Relaxed surfaces of GaZnAsS (Pca21)

Miller indices refer to the conventional cell with roughly a = 6.7 Å, b = 7.8 Å, c = 6.4 Å. A slab's termination, or an adsorbate's site, needn't be the most stable one. Unless it was free, the lattice is the bulk crystal's, which may come from another functional.

A (010) slab (8 As, 8 Ga, 8 S and 8 Zn atoms), relaxed in r2SCAN+rVV10:
32
Lattice="6.381 0 0 0 6.6991 0 0 0 27.5411" pbc="T T F"
S 2.438 0.493 6.834
S 5.629 2.857 6.834
Zn 0.274 0.899 7.363
Zn 3.465 2.451 7.363
Ga 6.275 3.847 8.838
As 2.312 3.917 8.844
As 5.503 6.131 8.844
Ga 3.084 6.202 8.838
As 2.315 0.547 10.893
Ga 6.278 0.513 10.871
Ga 3.087 2.836 10.871
As 5.506 2.802 10.893
Zn 0.039 3.951 12.797
Zn 3.229 6.098 12.797
S 2.398 3.894 12.853
S 5.589 6.155 12.853
S 2.398 0.544 14.688
Zn 0.039 0.601 14.744
Zn 3.229 2.748 14.744
S 5.589 2.805 14.688
As 2.315 3.897 16.648
As 5.506 6.152 16.648
Ga 6.278 3.863 16.67
Ga 3.087 6.186 16.67
Ga 6.275 0.497 18.703
As 2.312 0.568 18.697
As 5.503 2.782 18.697
Ga 3.084 2.852 18.703
Zn 0.274 4.248 20.178
Zn 3.465 5.8 20.178
S 2.438 3.842 20.707
S 5.629 6.207 20.707

A (320) slab (24 As, 24 Ga, 24 S and 24 Zn atoms), relaxed in r2SCAN+rVV10:
96
Lattice="6.381 0 0 0 26.7799 0 0 0 23.705" pbc="T T F"
As 5.565 3.789 6.643
As 5.573 10.28 6.677
As 2.345 12.919 6.712
As 2.402 19.641 6.651
S 2.399 6.24 6.943
S 5.611 24.07 6.924
S 2.431 26.369 6.919
S 5.604 17.239 6.973
Ga 0.095 12.377 7.307
Ga 3.403 4.271 7.445
Zn 0.197 5.797 7.438
Ga 3.407 10.889 7.403
Zn 3.391 17.629 7.406
Ga 0.219 19.215 7.396
Zn 3.422 24.41 7.407
Zn 0.315 25.966 7.537
Ga 6.23 2.855 8.782
Zn 6.369 9.501 8.845
Ga 3.059 13.899 8.834
As 5.487 13.951 8.832
Ga 3.047 20.623 8.777
Ga 6.269 22.931 8.835
Zn 3.206 0.563 8.868
Zn 3.211 7.249 8.887
S 2.394 9.46 8.948
Zn 0.025 16.184 8.894
S 2.394 16.174 8.91
As 5.474 20.645 8.932
As 2.304 22.931 8.894
S 5.585 0.576 9.01
As 2.284 2.794 8.976
S 5.585 7.265 8.965
As 2.294 12.784 10.846
Ga 6.26 12.799 10.82
S 5.576 17.321 10.824
S 2.381 19.496 10.791
As 5.49 24.06 10.838
As 5.487 3.84 10.884
Ga 6.262 6.122 10.921
As 2.295 6.227 10.885
S 5.581 10.541 10.855
Zn 3.215 10.561 10.897
Zn 3.207 17.282 10.852
Zn 0.011 19.554 10.906
Ga 3.073 24.014 10.927
S 2.386 26.283 10.862
Ga 3.073 3.944 10.967
Zn 0.015 26.295 10.997
Ga 6.263 16.155 12.738
Zn 3.206 20.584 12.708
Zn 3.202 0.545 12.799
Zn 0.025 9.538 12.809
As 5.485 13.872 12.82
Ga 3.071 13.977 12.784
As 2.296 16.258 12.821
S 5.577 20.596 12.844
Ga 6.263 22.864 12.778
S 5.571 0.602 12.914
Zn 0.016 2.816 12.853
S 2.385 2.778 12.881
Ga 3.07 7.299 12.885
As 5.485 7.315 12.859
S 2.391 9.557 12.85
As 2.3 22.818 12.867
S 2.394 12.834 14.74
As 5.474 17.305 14.729
S 2.395 19.523 14.695
Zn 3.215 3.914 14.811
S 5.584 3.925 14.795
S 5.585 10.638 14.757
Zn 0.02 12.849 14.818
Zn 0.015 19.536 14.837
As 5.495 23.948 14.811
As 2.283 26.233 14.773
As 2.296 6.148 14.873
Ga 6.25 6.2 14.871
Zn 3.178 10.598 14.86
Ga 3.04 17.244 14.923
Ga 3.079 23.947 14.87
Ga 6.237 26.256 14.928
Zn 3.506 20.913 16.168
Ga 3.409 0.884 16.309
Zn 0.201 2.469 16.299
Ga 0.217 9.21 16.302
Zn 3.387 14.301 16.267
Ga 0.213 15.828 16.26
Zn 0.232 22.469 16.298
Ga 3.286 7.721 16.398
S 2.413 2.86 16.732
S 5.589 13.859 16.762
S 5.622 20.509 16.786
S 2.421 22.809 16.781
As 5.536 7.18 16.993
As 2.383 9.819 17.028
As 5.593 0.457 17.054
As 2.375 16.309 17.062

A (120) slab (16 As, 16 Ga, 16 S and 16 Zn atoms), relaxed in r2SCAN+rVV10:
64
Lattice="6.381 0 0 0 15.4677 0 0 0 25.2014" pbc="T T F"
As 2.433 0.047 6.623
As 2.476 11.556 6.649
S 2.458 3.906 6.85
S 2.477 7.717 6.895
Ga 0.22 15.445 7.385
Zn 0.324 3.923 7.498
Ga 0.309 11.577 7.464
Zn 0.388 7.765 7.6
Ga 2.998 13.544 7.943
Ga 3.011 1.965 8.006
Zn 3.15 5.807 8.006
Zn 3.122 9.655 7.99
As 5.463 1.971 8.056
S 5.578 5.855 8.097
S 5.587 9.661 8.154
As 5.456 13.496 8.155
As 2.306 1.897 10.347
As 2.31 5.833 10.287
S 2.393 9.699 10.284
S 2.389 13.515 10.294
Ga 6.271 1.899 10.364
Ga 6.279 5.771 10.39
Zn 0.038 9.728 10.421
Zn 0.032 13.577 10.412
As 5.478 7.775 11.448
Zn 3.199 11.605 11.395
Zn 3.203 15.414 11.424
Ga 3.067 3.887 11.478
Ga 3.063 7.787 11.469
S 5.567 11.651 11.462
S 5.571 15.458 11.545
As 5.481 3.828 11.569
As 2.29 11.658 13.632
S 2.38 0.029 13.657
S 2.376 3.836 13.739
Ga 6.254 7.7 13.733
Ga 6.257 11.6 13.724
Zn 0.013 0.073 13.778
Zn 0.009 3.882 13.807
As 2.288 7.712 13.753
Zn 3.223 1.91 14.79
Zn 3.228 5.759 14.781
Ga 3.088 9.716 14.812
Ga 3.08 13.588 14.838
S 5.579 1.972 14.908
S 5.583 5.788 14.917
As 5.5 9.653 14.914
As 5.496 13.59 14.855
As 2.266 1.991 17.047
S 2.397 5.825 17.047
S 2.388 9.632 17.105
As 2.272 13.516 17.145
Zn 6.312 5.832 17.211
Zn 6.341 9.68 17.195
Ga 6.202 13.522 17.195
Ga 6.189 1.943 17.259
Zn 3.579 7.722 17.602
Ga 3.5 3.91 17.738
Zn 3.515 11.564 17.703
Ga 3.411 0.041 17.817
S 5.667 7.77 18.306
S 5.648 11.581 18.351
As 5.667 3.931 18.552
As 5.623 15.44 18.579

A (110) slab (12 As, 12 Ga, 12 S and 12 Zn atoms), relaxed in r2SCAN+rVV10 with the first 20 atoms held:
48
Lattice="6.381 0 0 0 10.2282 0 0 0 28.3534" pbc="T T F"
Zn 3.272 6.177 11.199
S 5.628 6.199 11.259
Ga 6.312 1.808 12.036
As 2.337 1.889 12.032
As 5.527 9.821 12.527
Ga 3.121 9.902 12.523
S 2.437 5.511 13.3
Zn 0.081 5.533 13.36
As 5.527 3.343 13.71
Ga 3.121 3.328 13.789
S 2.437 9.108 14.615
Zn 0.081 9.164 14.646
Zn 3.272 6.934 14.976
S 5.628 6.989 15.006
Ga 6.312 2.542 15.833
As 2.337 2.527 15.912
Zn 3.272 0.336 16.261
S 5.628 0.358 16.321
Ga 6.312 6.196 17.098
As 2.337 6.276 17.095
As 2.408 7.76 6.734
As 5.623 5.165 7.193
Ga 0.165 7.333 7.406
Ga 3.45 5.887 7.786
S 2.487 1.171 8.109
Ga 3.064 9.199 8.609
As 5.509 9.162 8.583
Zn 0.337 0.978 8.705
S 2.447 4.708 9.531
Zn 0.04 4.809 9.468
Zn 3.251 2.474 9.865
S 5.629 2.601 9.932
As 2.355 8.381 10.8
Ga 6.316 8.389 10.762
As 5.544 3.97 17.61
Ga 3.13 4.062 17.577
S 2.44 9.89 18.386
Zn 0.056 9.982 18.503
As 5.532 7.74 18.808
Ga 3.094 7.655 18.97
Zn 3.578 1.267 19.562
S 2.43 3.26 19.723
Zn 0.006 3.217 19.764
S 5.684 1.076 20.228
Ga 0.255 6.521 20.565
Zn 3.462 5.025 20.889
As 2.425 7.138 21.244
S 5.652 4.689 21.446

A (010) slab (12 As, 12 Ga, 12 S and 12 Zn atoms), relaxed in r2SCAN+rVV10 with the first 24 atoms held:
48
Lattice="6.381 0 0 0 6.6991 0 0 0 35.2702" pbc="T T F"
S 2.437 3.896 12.842
Zn 0.081 3.955 12.82
Zn 3.272 6.093 12.82
S 5.628 6.153 12.842
S 2.437 0.546 14.699
Zn 0.081 0.606 14.721
Zn 3.272 2.744 14.721
S 5.628 2.804 14.699
As 2.337 3.914 16.606
As 5.527 6.134 16.606
Ga 6.312 3.865 16.669
Ga 3.121 6.184 16.669
Ga 6.312 0.515 18.601
Ga 3.121 2.835 18.601
As 2.337 0.565 18.665
As 5.527 2.785 18.665
Zn 0.081 3.955 20.549
Zn 3.272 6.093 20.549
S 2.437 3.896 20.571
S 5.628 6.153 20.571
S 2.437 0.546 22.428
S 5.628 2.804 22.428
Zn 0.081 0.606 22.45
Zn 3.272 2.744 22.45
S 2.485 0.494 6.838
S 5.675 2.856 6.838
Zn 0.318 0.895 7.36
Zn 3.508 2.454 7.36
Ga 6.318 3.845 8.843
As 2.356 3.918 8.842
As 5.546 6.131 8.842
Ga 3.127 6.204 8.843
As 2.36 0.544 10.902
Ga 6.323 0.516 10.864
Ga 3.132 2.834 10.864
As 5.551 2.806 10.902
As 2.36 3.893 24.368
Ga 6.323 3.866 24.406
Ga 3.132 6.183 24.406
As 5.551 6.155 24.368
Ga 6.318 0.495 26.428
As 2.356 0.568 26.429
As 5.546 2.781 26.429
Ga 3.127 2.854 26.428
Zn 0.318 4.245 27.91
Zn 3.508 5.804 27.91
S 2.485 3.844 28.432
S 5.675 6.205 28.432
